Relaxed structures from a DFT study of Ti at the coincidence interface of Mo(110) with Ta-terminated WC-type TaN(0001)

They can include metastable forms and reference structures, such as a clean host or a free molecule. Learned potentials proposed many of the starting structures, and made any amorphous part.

A periodic cell (Mo89N42Ta56Ti), relaxed in r2SCAN with the first 43 atoms held:
188
Lattice="0 7.7175 0 -13.6428 0 0 -0.8689 -1.413 24.5561" pbc="T T T"
Mo -1.758 2.197 0.004
N -2.921 0.584 20.647
N -0.978 2.755 20.648
N -3.889 3.339 20.65
N -1.952 5.534 20.647
N -7.773 -1.166 20.66
N -10.701 -0.664 20.681
N -13.643 -0.034 20.654
N -5.828 1.098 20.654
N -8.746 1.564 20.668
N -11.68 2.104 20.679
N -6.8 3.826 20.656
N -9.723 4.302 20.677
N -12.662 4.89 20.669
N -4.857 6.083 20.653
Ta -3.247 -0.994 22.13
Ta -6.16 -0.54 22.134
Ta -9.056 -0.163 22.14
Ta -11.999 0.39 22.127
Ta -1.297 1.133 22.113
Ta -4.219 1.757 22.135
Ta -7.124 2.152 22.134
Ta -10.029 2.562 22.143
Ta -12.984 3.204 22.12
Ta -2.275 3.939 22.121
Ta -5.192 4.478 22.135
Ta -8.088 4.849 22.136
Ta -11.01 5.319 22.138
Ta -13.963 6.031 22.116
Mo -5.319 0.777 24.472
Mo -13.533 0.854 24.507
Mo -8.064 0.914 24.455
Mo -10.793 0.975 24.521
Mo -3.522 3.332 24.538
Mo -14.448 3.413 24.513
Mo -6.231 3.389 24.458
Mo -11.696 3.512 24.545
Mo -8.98 3.528 24.464
Mo -4.416 5.9 24.501
Mo -12.614 6.034 24.532
Mo -7.147 6.01 24.453
Mo -1.721 5.962 24.546
Mo -9.89 6.125 24.488
Mo -8.101 1.01 2.15
Mo -5.384 0.982 2.136
Mo -6.291 3.565 2.132
Mo -7.196 6.149 2.137
Mo -13.561 0.984 2.216
Mo -10.835 1.014 2.181
Mo -2.659 0.964 2.178
Mo -3.571 3.54 2.165
Mo -0.827 3.545 2.202
Mo -11.746 3.58 2.202
Mo -9.007 3.586 2.159
Mo -12.657 6.142 2.215
Mo -4.482 6.119 2.152
Mo -1.741 6.111 2.188
Mo -9.919 6.161 2.17
Mo -12.649 2.28 4.41
Mo -9.915 2.289 4.408
Mo -7.2 2.28 4.384
Mo -4.485 2.268 4.385
Mo -1.75 2.272 4.404
Mo -5.39 4.844 4.381
Mo -2.664 4.839 4.396
Mo -13.565 4.852 4.41
Mo -10.825 4.858 4.405
Mo -8.106 4.857 4.388
Mo -11.733 7.427 4.409
Mo -9.013 7.434 4.397
Mo -6.3 7.421 4.389
Mo -3.573 7.41 4.39
Mo -0.84 7.422 4.408
Mo -13.558 0.988 6.626
Mo -10.831 0.998 6.641
Mo -8.107 0.993 6.644
Mo -5.386 0.984 6.631
Mo -2.666 0.991 6.62
Mo -11.735 3.566 6.634
Mo -9.016 3.562 6.636
Mo -6.301 3.563 6.646
Mo -3.573 3.554 6.616
Mo -0.834 3.564 6.625
Mo -12.647 6.141 6.625
Mo -7.198 6.142 6.631
Mo -4.483 6.13 6.624
Mo -1.75 6.131 6.624
Mo -9.914 6.139 6.653
Mo -3.564 -0.318 8.841
Mo -0.837 -0.3 8.812
Mo -12.659 2.293 8.845
Mo -1.74 2.267 8.817
Mo -2.66 4.825 8.831
Mo -13.562 4.862 8.825
Mo -11.74 -0.268 8.865
Mo -9.02 -0.271 8.894
Mo -6.306 -0.318 8.879
Mo -4.48 2.246 8.854
Mo -9.905 2.302 8.884
Mo -7.19 2.258 8.893
Mo -5.372 4.826 8.862
Mo -10.843 4.874 8.87
Ti -8.105 4.853 8.903
Mo -2.669 0.933 11.03
Mo -3.572 3.469 11.034
Mo -12.648 6.195 11.048
Mo -5.359 0.886 11.1
Mo -13.568 0.999 11.066
Mo -8.098 1.004 11.132
Mo -10.843 1.102 11.089
Mo -6.278 3.492 11.117
Mo -9.024 3.621 11.137
Mo -0.842 3.553 11.081
Mo -11.737 3.66 11.056
Mo -4.47 6.027 11.059
Mo -7.179 6.109 11.139
Mo -1.756 6.104 11.06
Mo -9.919 6.226 11.112
Ta -10.025 2.584 13.447
Ta -6.167 -0.505 13.456
Ta -9.064 -0.129 13.456
Ta -11.992 0.371 13.458
Ta -1.299 1.098 13.475
Ta -4.226 1.77 13.459
Ta -7.133 2.193 13.461
Ta -12.98 3.168 13.466
Ta -2.276 3.913 13.476
Ta -5.197 4.504 13.458
Ta -8.098 4.89 13.458
Ta -11.006 5.323 13.451
Ta -13.965 5.99 13.472
Ta -3.254 6.714 13.465
N -10.7 -0.66 14.915
N -13.639 -0.053 14.927
N -2.926 0.58 14.943
N -5.83 1.112 14.94
N -8.746 1.58 14.932
N -11.678 2.097 14.91
N -0.976 2.74 14.939
N -3.893 3.342 14.945
N -6.801 3.842 14.939
N -9.722 4.314 14.922
N -12.657 4.872 14.915
N -1.953 5.525 14.943
N -4.861 6.091 14.942
N -7.774 6.569 14.936
Ta -12.008 0.479 16.348
Ta -10.059 2.681 16.348
Ta -12.982 3.249 16.349
Ta -11.034 5.434 16.347
Ta -6.163 -0.565 16.354
Ta -9.084 -0.064 16.352
Ta -1.292 1.08 16.354
Ta -4.216 1.657 16.355
Ta -7.136 2.175 16.354
Ta -2.267 3.852 16.356
Ta -5.19 4.408 16.355
Ta -8.11 4.913 16.353
Ta -13.958 6.023 16.351
Ta -3.242 6.617 16.355
N -10.708 -0.623 17.796
N -13.632 -0.04 17.793
N -2.915 0.549 17.795
N -5.835 1.085 17.797
N -8.758 1.594 17.798
N -11.682 2.139 17.794
N -0.964 2.732 17.794
N -3.889 3.307 17.797
N -6.809 3.827 17.798
N -9.733 4.341 17.797
N -12.657 4.906 17.794
N -1.939 5.502 17.795
N -4.862 6.058 17.797
N -7.783 6.568 17.798
Ta -3.241 -1.1 19.237
Ta -6.162 -0.572 19.24
Ta -9.084 -0.07 19.243
Ta -12.008 0.483 19.24
Ta -1.291 1.085 19.234
Ta -4.215 1.655 19.238
Ta -7.135 2.167 19.241
Ta -10.059 2.678 19.244
Ta -12.983 3.255 19.238
Ta -2.267 3.854 19.235
Ta -5.189 4.403 19.239
Ta -8.11 4.905 19.241
Ta -11.034 5.435 19.243
Ta -13.959 6.029 19.236

A periodic cell (Mo89N42Ta56Ti), relaxed in r2SCAN with the first 43 atoms held:
188
Lattice="0 7.7175 0 -13.6428 0 0 -0.8689 -1.413 24.5561" pbc="T T T"
Mo -1.758 2.197 0.004
N -2.921 0.584 20.647
N -0.978 2.755 20.648
N -3.889 3.339 20.65
N -1.952 5.534 20.647
N -7.773 -1.166 20.66
N -10.701 -0.664 20.681
N -13.643 -0.034 20.654
N -5.828 1.098 20.654
N -8.746 1.564 20.668
N -11.68 2.104 20.679
N -6.8 3.826 20.656
N -9.723 4.302 20.677
N -12.662 4.89 20.669
N -4.857 6.083 20.653
Ta -3.247 -0.994 22.13
Ta -6.16 -0.54 22.134
Ta -9.056 -0.163 22.14
Ta -11.999 0.39 22.127
Ta -1.297 1.133 22.113
Ta -4.219 1.757 22.135
Ta -7.124 2.152 22.134
Ta -10.029 2.562 22.143
Ta -12.984 3.204 22.12
Ta -2.275 3.939 22.121
Ta -5.192 4.478 22.135
Ta -8.088 4.849 22.136
Ta -11.01 5.319 22.138
Ta -13.963 6.031 22.116
Mo -5.319 0.777 24.472
Mo -13.533 0.854 24.507
Mo -8.064 0.914 24.455
Mo -10.793 0.975 24.521
Mo -3.522 3.332 24.538
Mo -14.448 3.413 24.513
Mo -6.231 3.389 24.458
Mo -11.696 3.512 24.545
Mo -8.98 3.528 24.464
Mo -4.416 5.9 24.501
Mo -12.614 6.034 24.532
Mo -7.147 6.01 24.453
Mo -1.721 5.962 24.546
Mo -9.89 6.125 24.488
Mo -8.101 1.012 2.147
Mo -5.385 0.982 2.137
Mo -6.291 3.566 2.133
Mo -7.196 6.15 2.14
Mo -4.479 6.12 2.149
Mo -13.561 0.986 2.215
Mo -10.832 1.015 2.185
Mo -2.657 0.966 2.178
Mo -3.573 3.542 2.168
Mo -0.826 3.547 2.202
Mo -11.747 3.582 2.2
Mo -9.007 3.588 2.159
Mo -12.655 6.143 2.216
Mo -1.741 6.112 2.188
Mo -9.92 6.162 2.168
Mo -12.648 2.283 4.409
Mo -9.918 2.292 4.402
Mo -7.202 2.285 4.383
Mo -4.482 2.269 4.382
Mo -1.752 2.274 4.405
Mo -5.393 4.847 4.389
Mo -2.662 4.842 4.397
Mo -13.567 4.854 4.409
Mo -10.822 4.86 4.408
Mo -8.108 4.863 4.39
Mo -11.734 7.429 4.41
Mo -9.008 7.438 4.403
Mo -6.296 7.424 4.382
Mo -3.574 7.413 4.389
Mo -0.837 7.424 4.409
Mo -13.559 0.996 6.627
Mo -10.826 1 6.642
Mo -8.11 0.991 6.634
Mo -5.394 0.991 6.639
Mo -2.663 0.988 6.615
Mo -11.737 3.577 6.633
Mo -6.293 3.569 6.628
Mo -3.575 3.565 6.618
Mo -0.832 3.563 6.626
Mo -12.644 6.139 6.63
Mo -9.922 6.147 6.646
Mo -7.202 6.138 6.642
Mo -4.478 6.132 6.622
Mo -1.751 6.14 6.622
Mo -9.007 3.567 6.654
Mo -3.566 -0.321 8.845
Mo -0.834 -0.288 8.812
Mo -12.649 2.304 8.846
Mo -4.462 2.254 8.848
Mo -1.75 2.268 8.815
Mo -2.65 4.837 8.83
Mo -13.572 4.863 8.826
Mo -11.741 -0.271 8.861
Mo -8.998 -0.271 8.895
Mo -6.286 -0.319 8.878
Mo -9.932 2.303 8.884
Ti -7.198 2.273 8.898
Mo -5.399 4.825 8.862
Mo -10.824 4.88 8.878
Mo -8.114 4.868 8.899
Mo -2.67 0.938 11.035
Mo -3.575 3.479 11.027
Mo -12.649 6.2 11.042
Mo -5.374 0.895 11.092
Mo -13.568 1.013 11.062
Mo -8.106 1.002 11.14
Mo -10.837 1.108 11.091
Mo -6.265 3.495 11.129
Mo -9.006 3.619 11.127
Mo -0.841 3.554 11.079
Mo -11.743 3.672 11.062
Mo -4.464 6.032 11.062
Mo -7.182 6.103 11.13
Mo -1.756 6.117 11.066
Mo -9.936 6.235 11.118
Ta -11.005 5.317 13.45
Ta -6.168 -0.504 13.46
Ta -9.056 -0.131 13.452
Ta -11.989 0.365 13.455
Ta -1.298 1.091 13.475
Ta -4.224 1.764 13.459
Ta -7.135 2.195 13.46
Ta -10.03 2.586 13.453
Ta -12.981 3.163 13.468
Ta -2.276 3.909 13.474
Ta -5.197 4.502 13.454
Ta -8.099 4.887 13.459
Ta -13.963 5.983 13.472
Ta -3.254 6.711 13.467
N -10.699 -0.663 14.914
N -13.638 -0.057 14.926
N -2.925 0.578 14.944
N -5.83 1.111 14.94
N -8.747 1.579 14.931
N -11.677 2.094 14.91
N -0.976 2.736 14.939
N -3.893 3.34 14.944
N -6.801 3.841 14.939
N -9.722 4.313 14.924
N -12.657 4.869 14.915
N -1.953 5.521 14.942
N -4.861 6.09 14.942
N -7.772 6.568 14.938
Ta -12.008 0.477 16.347
Ta -10.059 2.68 16.35
Ta -11.033 5.433 16.348
Ta -6.162 -0.566 16.354
Ta -9.084 -0.066 16.351
Ta -1.291 1.078 16.353
Ta -4.216 1.656 16.355
Ta -7.136 2.173 16.354
Ta -12.982 3.246 16.35
Ta -2.267 3.849 16.355
Ta -5.189 4.407 16.354
Ta -8.109 4.912 16.353
Ta -13.958 6.021 16.351
Ta -3.242 6.615 16.356
N -10.707 -0.624 17.796
N -13.632 -0.042 17.793
N -2.915 0.548 17.795
N -5.835 1.085 17.798
N -8.758 1.592 17.798
N -11.682 2.138 17.795
N -0.964 2.731 17.794
N -3.889 3.306 17.796
N -6.809 3.826 17.798
N -9.733 4.34 17.797
N -12.657 4.905 17.794
N -1.939 5.501 17.795
N -4.862 6.057 17.797
N -7.783 6.567 17.798
Ta -3.241 -1.101 19.237
Ta -6.162 -0.572 19.24
Ta -9.084 -0.071 19.243
Ta -12.008 0.482 19.24
Ta -1.291 1.085 19.234
Ta -4.215 1.654 19.238
Ta -7.135 2.166 19.241
Ta -10.059 2.678 19.245
Ta -12.983 3.254 19.239
Ta -2.267 3.854 19.235
Ta -5.189 4.403 19.239
Ta -8.11 4.905 19.242
Ta -11.034 5.434 19.244
Ta -13.958 6.029 19.236

A periodic cell (Mo89N42Ta56Ti), relaxed in r2SCAN with the first 43 atoms held:
188
Lattice="0 7.7175 0 -13.6428 0 0 -0.8689 -1.413 24.5561" pbc="T T T"
Mo -1.758 2.197 0.004
N -2.921 0.584 20.647
N -0.978 2.755 20.648
N -3.889 3.339 20.65
N -1.952 5.534 20.647
N -7.773 -1.166 20.66
N -10.701 -0.664 20.681
N -13.643 -0.034 20.654
N -5.828 1.098 20.654
N -8.746 1.564 20.668
N -11.68 2.104 20.679
N -6.8 3.826 20.656
N -9.723 4.302 20.677
N -12.662 4.89 20.669
N -4.857 6.083 20.653
Ta -3.247 -0.994 22.13
Ta -6.16 -0.54 22.134
Ta -9.056 -0.163 22.14
Ta -11.999 0.39 22.127
Ta -1.297 1.133 22.113
Ta -4.219 1.757 22.135
Ta -7.124 2.152 22.134
Ta -10.029 2.562 22.143
Ta -12.984 3.204 22.12
Ta -2.275 3.939 22.121
Ta -5.192 4.478 22.135
Ta -8.088 4.849 22.136
Ta -11.01 5.319 22.138
Ta -13.963 6.031 22.116
Mo -5.319 0.777 24.472
Mo -13.533 0.854 24.507
Mo -8.064 0.914 24.455
Mo -10.793 0.975 24.521
Mo -3.522 3.332 24.538
Mo -14.448 3.413 24.513
Mo -6.231 3.389 24.458
Mo -11.696 3.512 24.545
Mo -8.98 3.528 24.464
Mo -4.416 5.9 24.501
Mo -12.614 6.034 24.532
Mo -7.147 6.01 24.453
Mo -1.721 5.962 24.546
Mo -9.89 6.125 24.488
Mo -8.101 1.009 2.147
Mo -5.387 0.981 2.139
Mo -6.29 3.564 2.131
Mo -7.196 6.147 2.136
Mo -4.479 6.118 2.15
Mo -13.563 0.983 2.215
Mo -10.834 1.014 2.183
Mo -2.659 0.964 2.178
Mo -3.573 3.539 2.166
Mo -0.827 3.544 2.202
Mo -11.748 3.578 2.199
Mo -9.008 3.584 2.163
Mo -12.655 6.14 2.217
Mo -1.741 6.11 2.188
Mo -9.919 6.159 2.171
Mo -12.648 2.278 4.409
Mo -9.92 2.286 4.403
Mo -7.205 2.276 4.392
Mo -4.483 2.266 4.386
Mo -1.754 2.271 4.404
Mo -13.567 4.849 4.41
Mo -5.394 4.843 4.384
Mo -2.662 4.838 4.396
Mo -10.822 4.855 4.413
Mo -8.104 4.853 4.389
Mo -11.736 7.425 4.407
Mo -9.011 7.429 4.396
Mo -6.297 7.418 4.381
Mo -3.574 7.408 4.389
Mo -0.838 7.421 4.409
Mo -13.561 0.99 6.62
Mo -10.822 0.992 6.649
Mo -8.104 0.997 6.633
Mo -5.391 0.982 6.633
Mo -2.665 0.982 6.622
Mo -11.74 3.564 6.633
Mo -9.013 3.566 6.646
Mo -6.293 3.556 6.639
Mo -3.576 3.556 6.621
Mo -0.834 3.556 6.624
Mo -12.645 6.131 6.627
Mo -9.923 6.134 6.635
Mo -4.482 6.12 6.622
Mo -1.753 6.133 6.623
Mo -7.208 6.137 6.652
Mo -3.575 -0.329 8.843
Mo -0.827 -0.301 8.812
Mo -12.658 2.296 8.848
Mo -1.744 2.255 8.818
Mo -2.65 4.825 8.831
Mo -13.573 4.851 8.824
Mo -11.76 -0.274 8.858
Ti -9.014 -0.287 8.901
Mo -6.278 -0.317 8.879
Mo -9.926 2.304 8.883
Mo -7.211 2.26 8.894
Mo -4.479 2.25 8.85
Mo -8.096 4.839 8.898
Mo -5.39 4.819 8.868
Mo -10.816 4.872 8.871
Mo -2.671 0.922 11.025
Mo -3.572 3.466 11.031
Mo -12.645 6.186 11.043
Mo -5.365 0.883 11.098
Mo -13.569 0.994 11.074
Mo -8.097 1.011 11.142
Mo -10.826 1.092 11.082
Mo -6.264 3.484 11.124
Mo -0.841 3.54 11.083
Mo -9.016 3.623 11.13
Mo -11.744 3.653 11.057
Mo -4.465 6.017 11.066
Mo -7.19 6.106 11.127
Mo -1.756 6.104 11.06
Mo -9.94 6.23 11.123
Ta -11 5.32 13.446
Ta -6.167 -0.503 13.46
Ta -9.061 -0.127 13.456
Ta -11.991 0.374 13.457
Ta -1.301 1.103 13.475
Ta -4.225 1.77 13.458
Ta -7.132 2.19 13.457
Ta -10.033 2.585 13.452
Ta -12.984 3.174 13.469
Ta -2.277 3.918 13.475
Ta -5.198 4.508 13.457
Ta -8.095 4.887 13.459
Ta -13.964 5.993 13.47
Ta -3.254 6.717 13.466
N -10.699 -0.659 14.913
N -13.639 -0.051 14.927
N -2.926 0.583 14.944
N -5.83 1.112 14.94
N -8.747 1.58 14.931
N -11.679 2.099 14.91
N -0.977 2.743 14.94
N -3.894 3.343 14.944
N -6.801 3.843 14.94
N -9.721 4.314 14.923
N -12.657 4.875 14.914
N -1.953 5.528 14.943
N -4.861 6.093 14.943
N -7.773 6.569 14.937
Ta -12.009 0.48 16.347
Ta -10.059 2.682 16.349
Ta -11.034 5.436 16.346
Ta -6.163 -0.565 16.355
Ta -9.085 -0.064 16.351
Ta -1.292 1.082 16.354
Ta -4.216 1.658 16.355
Ta -7.136 2.175 16.354
Ta -12.983 3.25 16.35
Ta -2.267 3.853 16.356
Ta -5.19 4.409 16.355
Ta -8.11 4.913 16.353
Ta -13.958 6.025 16.351
Ta -3.242 6.618 16.356
N -10.708 -0.622 17.795
N -13.632 -0.039 17.793
N -2.915 0.55 17.796
N -5.835 1.086 17.798
N -8.758 1.594 17.798
N -11.682 2.14 17.795
N -0.964 2.734 17.794
N -3.889 3.308 17.797
N -6.809 3.828 17.798
N -9.733 4.341 17.797
N -12.657 4.907 17.793
N -1.939 5.503 17.795
N -4.862 6.059 17.797
N -7.783 6.568 17.798
Ta -3.241 -1.1 19.237
Ta -6.162 -0.572 19.24
Ta -9.084 -0.07 19.243
Ta -12.008 0.483 19.24
Ta -1.291 1.086 19.234
Ta -4.215 1.656 19.238
Ta -7.135 2.167 19.241
Ta -10.059 2.678 19.245
Ta -12.983 3.255 19.239
Ta -2.267 3.855 19.235
Ta -5.189 4.404 19.239
Ta -8.11 4.906 19.242
Ta -11.034 5.435 19.243
Ta -13.959 6.03 19.236

A periodic cell (Mo89N42Ta56Ti), relaxed in r2SCAN with the first 43 atoms held:
188
Lattice="0 7.7175 0 -13.6428 0 0 -0.8689 -1.413 24.5561" pbc="T T T"
Mo -1.758 2.197 0.004
N -2.921 0.584 20.647
N -0.978 2.755 20.648
N -3.889 3.339 20.65
N -1.952 5.534 20.647
N -7.773 -1.166 20.66
N -10.701 -0.664 20.681
N -13.643 -0.034 20.654
N -5.828 1.098 20.654
N -8.746 1.564 20.668
N -11.68 2.104 20.679
N -6.8 3.826 20.656
N -9.723 4.302 20.677
N -12.662 4.89 20.669
N -4.857 6.083 20.653
Ta -3.247 -0.994 22.13
Ta -6.16 -0.54 22.134
Ta -9.056 -0.163 22.14
Ta -11.999 0.39 22.127
Ta -1.297 1.133 22.113
Ta -4.219 1.757 22.135
Ta -7.124 2.152 22.134
Ta -10.029 2.562 22.143
Ta -12.984 3.204 22.12
Ta -2.275 3.939 22.121
Ta -5.192 4.478 22.135
Ta -8.088 4.849 22.136
Ta -11.01 5.319 22.138
Ta -13.963 6.031 22.116
Mo -5.319 0.777 24.472
Mo -13.533 0.854 24.507
Mo -8.064 0.914 24.455
Mo -10.793 0.975 24.521
Mo -3.522 3.332 24.538
Mo -14.448 3.413 24.513
Mo -6.231 3.389 24.458
Mo -11.696 3.512 24.545
Mo -8.98 3.528 24.464
Mo -4.416 5.9 24.501
Mo -12.614 6.034 24.532
Mo -7.147 6.01 24.453
Mo -1.721 5.962 24.546
Mo -9.89 6.125 24.488
Mo -8.101 1.012 2.146
Mo -5.385 0.983 2.139
Mo -6.29 3.566 2.136
Mo -7.196 6.15 2.137
Mo -13.561 0.986 2.215
Mo -10.834 1.016 2.182
Mo -2.66 0.966 2.18
Mo -3.57 3.542 2.165
Mo -0.827 3.546 2.202
Mo -11.746 3.582 2.2
Mo -9.008 3.588 2.157
Mo -12.655 6.143 2.216
Mo -4.48 6.12 2.15
Mo -1.739 6.112 2.187
Mo -9.917 6.162 2.172
Mo -12.649 2.282 4.408
Mo -9.914 2.291 4.404
Mo -7.204 2.287 4.385
Mo -4.485 2.27 4.39
Mo -1.75 2.274 4.406
Mo -5.389 4.848 4.382
Mo -2.664 4.842 4.397
Mo -13.563 4.853 4.409
Mo -10.823 4.859 4.409
Mo -8.103 4.864 4.396
Mo -11.732 7.429 4.409
Mo -9.011 7.439 4.396
Mo -6.297 7.427 4.381
Mo -3.571 7.412 4.387
Mo -0.838 7.424 4.409
Mo -13.556 0.992 6.628
Mo -10.828 1.008 6.64
Mo -5.385 0.994 6.621
Mo -2.665 0.996 6.617
Mo -11.734 3.572 6.638
Mo -9.014 3.572 6.648
Mo -6.296 3.562 6.637
Mo -3.57 3.564 6.617
Mo -0.832 3.569 6.624
Mo -12.644 6.145 6.631
Mo -9.917 6.146 6.646
Mo -7.204 6.133 6.631
Mo -4.487 6.136 6.632
Mo -1.747 6.135 6.617
Mo -8.101 0.992 6.654
Mo -3.547 -0.318 8.839
Mo -0.844 -0.29 8.811
Mo -4.489 2.249 8.849
Mo -12.658 2.301 8.846
Mo -1.74 2.276 8.815
Mo -2.651 4.83 8.833
Mo -13.568 4.871 8.827
Mo -11.73 -0.265 8.863
Mo -9.025 -0.275 8.894
Ti -6.291 -0.308 8.885
Mo -9.915 2.305 8.89
Mo -7.207 2.283 8.895
Mo -5.38 4.819 8.861
Mo -10.825 4.873 8.873
Mo -8.092 4.865 8.899
Mo -2.671 0.942 11.029
Mo -3.569 3.481 11.032
Mo -12.647 6.206 11.039
Mo -5.358 0.893 11.106
Mo -13.569 1.008 11.06
Mo -8.089 0.999 11.13
Mo -10.842 1.114 11.095
Mo -6.268 3.487 11.12
Mo -9.02 3.623 11.132
Mo -0.842 3.56 11.083
Mo -11.742 3.67 11.058
Mo -4.479 6.037 11.054
Mo -7.189 6.096 11.138
Mo -1.754 6.117 11.069
Mo -9.929 6.236 11.118
Ta -11.004 5.315 13.449
Ta -6.171 -0.501 13.459
Ta -9.061 -0.128 13.457
Ta -11.99 0.364 13.456
Ta -1.299 1.092 13.473
Ta -4.225 1.764 13.456
Ta -7.136 2.192 13.46
Ta -10.029 2.582 13.451
Ta -12.98 3.161 13.468
Ta -2.276 3.908 13.476
Ta -5.197 4.503 13.458
Ta -8.094 4.886 13.456
Ta -13.962 5.981 13.471
Ta -3.254 6.708 13.464
N -10.699 -0.664 14.915
N -13.639 -0.058 14.926
N -2.926 0.577 14.943
N -5.83 1.111 14.94
N -8.747 1.579 14.933
N -11.677 2.093 14.91
N -0.976 2.735 14.939
N -3.894 3.34 14.944
N -6.8 3.841 14.94
N -9.722 4.311 14.923
N -12.656 4.868 14.914
N -1.952 5.521 14.943
N -4.861 6.089 14.942
N -7.774 6.568 14.937
Ta -12.008 0.476 16.348
Ta -10.059 2.679 16.35
Ta -12.982 3.246 16.35
Ta -11.034 5.432 16.347
Ta -6.163 -0.567 16.354
Ta -9.084 -0.066 16.352
Ta -1.292 1.077 16.353
Ta -4.216 1.655 16.354
Ta -7.136 2.173 16.354
Ta -2.267 3.849 16.356
Ta -5.189 4.406 16.355
Ta -8.11 4.911 16.353
Ta -13.958 6.02 16.351
Ta -3.242 6.615 16.355
N -10.708 -0.624 17.796
N -13.632 -0.042 17.793
N -2.915 0.547 17.795
N -5.835 1.084 17.797
N -8.758 1.592 17.798
N -11.682 2.137 17.795
N -0.964 2.73 17.794
N -3.889 3.305 17.797
N -6.809 3.826 17.798
N -9.733 4.34 17.797
N -12.657 4.905 17.794
N -1.939 5.501 17.795
N -4.862 6.057 17.797
N -7.783 6.567 17.798
Ta -3.241 -1.101 19.237
Ta -6.162 -0.572 19.24
Ta -9.084 -0.071 19.244
Ta -12.008 0.482 19.24
Ta -1.291 1.084 19.234
Ta -4.215 1.654 19.238
Ta -7.135 2.166 19.241
Ta -10.059 2.677 19.245
Ta -12.983 3.254 19.239
Ta -2.267 3.854 19.235
Ta -5.189 4.403 19.239
Ta -8.11 4.905 19.242
Ta -11.034 5.434 19.244
Ta -13.959 6.028 19.236
